Relaxed structures: Fd-3m Si(111) on Fm-3m ThO2(111)

7 cells of Si(111) on 7 of ThO2(111), with [3-2-1] along [2-31]; the film is strained by +2.9% and +2.9% in the plane and −1.2% along its normal. The learned potential PET-MAD placed the film on the substrate, for up to three pairs of terminations. DFT then relaxed up to 6 Å on each side of the interface, with the rest of the substrate held and the rest of the film rigid, and the same atoms of each slab alone.

The interface (H7O84Si112Th42), relaxed in r2SCAN+rVV10:
245
Lattice="-1.9762 10.2688 0 -7.9049 -6.8458 0 0 0 57.6" pbc="T T F"
O -5.933 -3.422 6.946
O -7.909 0.001 6.946
O -3.957 0.001 6.946
O -0.005 0.001 6.946
O -5.933 3.424 6.946
O -1.981 3.424 6.946
O -3.957 6.847 6.946
Th -7.908 -2.283 7.681
Th -3.955 -2.283 7.681
Th -5.931 1.14 7.681
Th -1.979 1.14 7.681
Th -7.908 4.563 7.681
Th -3.955 4.563 7.681
Th -1.979 7.986 7.681
O -7.906 -4.561 8.522
O -5.93 -1.138 8.522
O -1.977 -1.138 8.522
O -7.906 2.284 8.522
O -3.954 2.284 8.522
O -5.93 5.707 8.522
O -1.977 5.707 8.522
O -7.905 -2.282 10.032
O -3.952 -2.282 10.032
O -5.928 1.141 10.032
O -1.976 1.14 10.032
O -7.905 4.563 10.032
O -3.952 4.563 10.032
O -1.976 7.986 10.032
Th -7.907 -4.564 10.85
Th -5.931 -1.141 10.85
Th -1.978 -1.141 10.85
Th -7.907 2.282 10.85
Th -3.955 2.282 10.85
Th -5.931 5.705 10.85
Th -1.978 5.705 10.85
O -5.929 -3.423 11.667
O -7.905 0 11.667
O -3.952 0 11.667
O 0 0 11.667
O -5.929 3.423 11.667
O -1.976 3.423 11.667
O -3.952 6.846 11.667
O -7.905 -4.564 13.28
O -5.929 -1.141 13.28
O -1.976 -1.141 13.28
O -7.905 2.282 13.28
O -3.952 2.282 13.28
O -5.929 5.705 13.28
O -1.976 5.705 13.28
Th -5.929 -3.423 14.087
Th -7.905 0 14.087
Th -3.952 0 14.087
Th 0 0 14.087
Th -5.929 3.423 14.087
Th -1.976 3.423 14.087
Th -3.952 6.846 14.087
O -7.905 -2.282 14.894
O -3.952 -2.282 14.894
O -5.929 1.141 14.894
O -1.976 1.141 14.894
O -7.905 4.564 14.894
O -3.952 4.564 14.894
O -1.976 7.987 14.894
O -5.929 -3.423 16.508
O -7.905 0 16.508
O -3.952 0 16.508
O 0 0 16.508
O -5.929 3.423 16.508
O -1.976 3.423 16.508
O -3.952 6.846 16.508
Th -7.905 -2.282 17.314
Th -3.952 -2.282 17.314
Th -5.929 1.141 17.314
Th -1.976 1.141 17.314
Th -7.905 4.564 17.314
Th -3.952 4.564 17.314
Th -1.976 7.987 17.314
O -7.905 -4.564 18.121
O -5.929 -1.141 18.121
O -1.976 -1.141 18.121
O -7.905 2.282 18.121
O -3.952 2.282 18.121
O -5.929 5.705 18.121
O -1.976 5.705 18.121
O -7.913 -2.273 19.74
O -3.965 -2.293 19.739
O -5.928 1.141 19.714
O -1.979 1.129 19.74
O -7.892 4.567 19.74
O -3.936 4.558 19.739
O -1.978 8.003 19.74
Th -5.95 -1.135 20.545
Th -1.992 -1.13 20.538
Th -7.888 2.298 20.544
Th -3.946 2.259 20.544
Th -5.929 5.685 20.538
Th -1.958 5.713 20.538
Th -7.904 -4.564 20.554
O -3.952 6.846 21.339
O -7.894 -6.812 21.354
O -5.963 -3.432 21.354
O -4.033 -0.037 21.366
O -7.895 0.088 21.367
O -5.856 3.37 21.366
O -1.951 3.397 21.354
O -1.975 -0.962 22.885
O -6.084 5.615 22.885
O -1.819 5.614 22.887
O -6.095 -1.248 22.968
O -3.774 2.188 22.967
O -7.911 2.481 22.966
O -7.904 -4.565 23.08
Th -5.862 -3.388 23.73
Th -2.039 3.461 23.731
Th -3.951 6.846 23.689
Th -1.977 10.194 23.729
Th -4.034 -0.071 23.792
Th -7.923 0.107 23.791
Th -5.824 3.385 23.791
O -5.927 1.14 24.073
O -3.924 -2.342 24.164
O -3.914 4.617 24.159
O -2.039 7.993 24.16
O -8.264 -2.228 25.014
O -1.839 0.793 25.016
O -7.669 4.851 25.015
Si -8.569 -2.34 26.695
Si -5.134 -0.945 26.68
Si -1.586 0.587 26.698
Si -8.123 1.504 26.674
Si -4.508 2.863 26.669
Si -7.613 5.171 26.697
Si -3.948 6.842 26.789
Si -6.379 -2.832 27.442
Si -2.887 -1.312 27.444
Si -2.258 2.732 27.44
Si -9.137 3.519 27.441
Si -5.322 4.987 27.443
Si -1.655 6.583 27.438
Si -5.922 1.141 27.539
Si -6.459 -2.813 29.812
Si -2.833 -1.281 29.808
Si -2.237 2.662 29.81
Si -9.09 3.581 29.812
Si -5.38 5.035 29.805
Si -1.673 6.516 29.803
Si -5.93 1.143 29.872
Si -7.907 -4.562 30.562
Si -4.215 -3.102 30.553
Si -7.323 -0.675 30.55
Si -3.658 0.845 30.55
Si -6.809 3.259 30.552
Si -3.115 4.749 30.553
Si -2.556 8.623 30.552
Si -7.907 -4.564 32.914
Si -4.237 -3.097 32.914
Si -7.343 -0.652 32.914
Si -3.673 0.815 32.914
Si -6.778 3.26 32.914
Si -3.108 4.727 32.914
Si -2.543 8.639 32.914
Si -5.649 -4.89 33.658
Si -5.084 -0.978 33.658
Si -1.414 0.489 33.658
Si -8.19 1.467 33.658
Si -4.519 2.934 33.658
Si -0.849 4.401 33.658
Si -3.955 6.846 33.658
Si -5.649 -4.89 36.013
Si -5.084 -0.978 36.013
Si -1.414 0.489 36.013
Si -8.19 1.467 36.013
Si -4.52 2.934 36.013
Si -0.849 4.401 36.013
Si -3.955 6.846 36.013
Si -6.496 -2.771 36.756
Si -2.825 -1.304 36.756
Si -5.931 1.141 36.756
Si -2.261 2.608 36.756
Si -9.037 3.586 36.756
Si -5.366 5.053 36.756
Si -1.696 6.52 36.756
Si -6.496 -2.771 39.111
Si -2.826 -1.304 39.111
Si -5.931 1.141 39.111
Si -2.261 2.608 39.111
Si -9.037 3.586 39.111
Si -5.367 5.053 39.111
Si -1.696 6.52 39.111
Si -7.907 -4.564 39.855
Si -4.237 -3.097 39.855
Si -7.343 -0.652 39.855
Si -3.672 0.815 39.855
Si -6.778 3.26 39.855
Si -3.108 4.727 39.855
Si -2.543 8.639 39.855
Si -7.907 -4.564 42.21
Si -4.237 -3.097 42.21
Si -7.343 -0.652 42.21
Si -3.673 0.815 42.21
Si -6.778 3.26 42.21
Si -3.108 4.727 42.21
Si -2.543 8.639 42.21
Si -5.649 -4.89 42.953
Si -5.084 -0.978 42.953
Si -1.414 0.489 42.953
Si -8.19 1.467 42.953
Si -4.519 2.934 42.953
Si -0.849 4.401 42.953
Si -3.955 6.846 42.953
Si -5.643 -4.888 45.306
Si -8.749 -2.443 45.306
Si -5.079 -0.976 45.306
Si -1.409 0.491 45.306
Si -8.184 1.469 45.306
Si -4.514 2.936 45.306
Si -3.949 6.848 45.306
Si -6.49 -2.769 46.048
Si -2.82 -1.302 46.048
Si -5.926 1.143 46.048
Si -2.256 2.61 46.048
Si -9.031 3.588 46.048
Si -5.361 5.055 46.048
Si -1.691 6.522 46.048
Si -6.488 -2.763 48.402
Si -2.818 -1.296 48.402
Si -5.923 1.149 48.402
Si -2.253 2.616 48.402
Si -9.029 3.594 48.402
Si -5.359 5.061 48.402
Si -1.689 6.528 48.402
Si -7.899 -4.556 49.114
Si -4.229 -3.089 49.114
Si -7.334 -0.644 49.114
Si -3.664 0.823 49.114
Si -6.77 3.268 49.114
Si -3.099 4.735 49.114
Si -2.535 8.647 49.114
H -7.894 -4.553 50.609
H -4.224 -3.086 50.609
H -7.329 -0.641 50.609
H -3.659 0.826 50.609
H -6.765 3.27 50.609
H -3.095 4.738 50.609
H -2.53 8.649 50.609

The strained slab of Fd-3m Si(111) alone (H7Si112), relaxed in r2SCAN+rVV10:
119
Lattice="-1.9762 10.2688 0 -7.9049 -6.8458 0 0 0 38.4" pbc="T T F"
Si -5.078 -1 7.349
Si -8.183 1.446 7.346
Si -4.514 2.912 7.347
Si -0.844 4.38 7.348
Si -7.619 5.357 7.347
Si -3.949 6.824 7.349
Si -1.408 0.468 7.35
Si -6.491 -2.792 7.894
Si -2.82 -1.324 7.894
Si -5.926 1.121 7.893
Si -2.256 2.588 7.894
Si -9.031 3.565 7.894
Si -5.361 5.032 7.894
Si -1.691 6.5 7.893
Si -6.478 -2.773 10.278
Si -2.808 -1.306 10.279
Si -5.913 1.138 10.277
Si -2.243 2.606 10.278
Si -9.019 3.583 10.278
Si -5.348 5.05 10.279
Si -1.678 6.518 10.277
Si -7.891 -4.568 11.012
Si -4.221 -3.101 11.012
Si -7.327 -0.656 11.012
Si -3.656 0.811 11.012
Si -6.762 3.255 11.012
Si -3.091 4.723 11.012
Si -2.527 8.635 11.012
Si -7.887 -4.571 13.379
Si -4.217 -3.104 13.379
Si -7.322 -0.659 13.379
Si -3.652 0.808 13.379
Si -6.758 3.253 13.379
Si -3.087 4.72 13.379
Si -2.523 8.632 13.379
Si -8.734 -2.452 14.123
Si -5.064 -0.985 14.123
Si -1.393 0.482 14.123
Si -8.169 1.46 14.123
Si -4.499 2.927 14.123
Si -7.604 5.372 14.123
Si -3.934 6.839 14.123
Si -8.734 -2.452 16.478
Si -5.064 -0.985 16.478
Si -1.394 0.482 16.478
Si -8.169 1.46 16.478
Si -4.499 2.927 16.478
Si -7.604 5.372 16.478
Si -3.934 6.839 16.478
Si -6.475 -2.778 17.221
Si -2.805 -1.311 17.221
Si -5.91 1.134 17.221
Si -2.24 2.601 17.221
Si -9.016 3.579 17.221
Si -5.346 5.046 17.221
Si -1.676 6.513 17.221
Si -6.475 -2.778 19.576
Si -2.805 -1.311 19.576
Si -5.911 1.134 19.576
Si -2.24 2.601 19.576
Si -9.016 3.579 19.576
Si -5.346 5.046 19.576
Si -1.676 6.513 19.576
Si -7.887 -4.571 20.32
Si -4.217 -3.104 20.32
Si -7.322 -0.659 20.32
Si -3.652 0.808 20.32
Si -6.757 3.253 20.32
Si -3.087 4.72 20.32
Si -2.523 8.632 20.32
Si -7.887 -4.571 22.675
Si -4.217 -3.104 22.675
Si -7.322 -0.659 22.675
Si -3.652 0.808 22.675
Si -6.758 3.253 22.675
Si -3.087 4.72 22.675
Si -2.523 8.632 22.675
Si -8.734 -2.452 23.418
Si -5.064 -0.985 23.418
Si -1.393 0.482 23.418
Si -8.169 1.46 23.418
Si -4.499 2.927 23.418
Si -7.604 5.372 23.418
Si -3.934 6.839 23.418
Si -8.728 -2.45 25.77
Si -5.058 -0.983 25.77
Si -1.388 0.484 25.77
Si -8.164 1.462 25.77
Si -4.494 2.929 25.77
Si -7.599 5.374 25.77
Si -3.929 6.841 25.77
Si -6.47 -2.776 26.513
Si -2.8 -1.309 26.513
Si -5.905 1.136 26.513
Si -2.235 2.603 26.513
Si -9.011 3.581 26.513
Si -5.34 5.048 26.513
Si -1.67 6.515 26.513
Si -6.468 -2.77 28.866
Si -2.797 -1.303 28.866
Si -5.903 1.142 28.866
Si -2.233 2.609 28.866
Si -9.008 3.587 28.866
Si -5.338 5.054 28.866
Si -1.668 6.521 28.866
Si -7.878 -4.563 29.578
Si -4.208 -3.096 29.578
Si -7.314 -0.651 29.578
Si -3.644 0.816 29.578
Si -6.749 3.261 29.578
Si -3.079 4.728 29.578
Si -2.514 8.64 29.578
H -7.874 -4.56 31.074
H -4.204 -3.093 31.074
H -7.309 -0.648 31.074
H -3.639 0.819 31.074
H -6.744 3.263 31.074
H -3.074 4.731 31.074
H -2.51 8.642 31.074
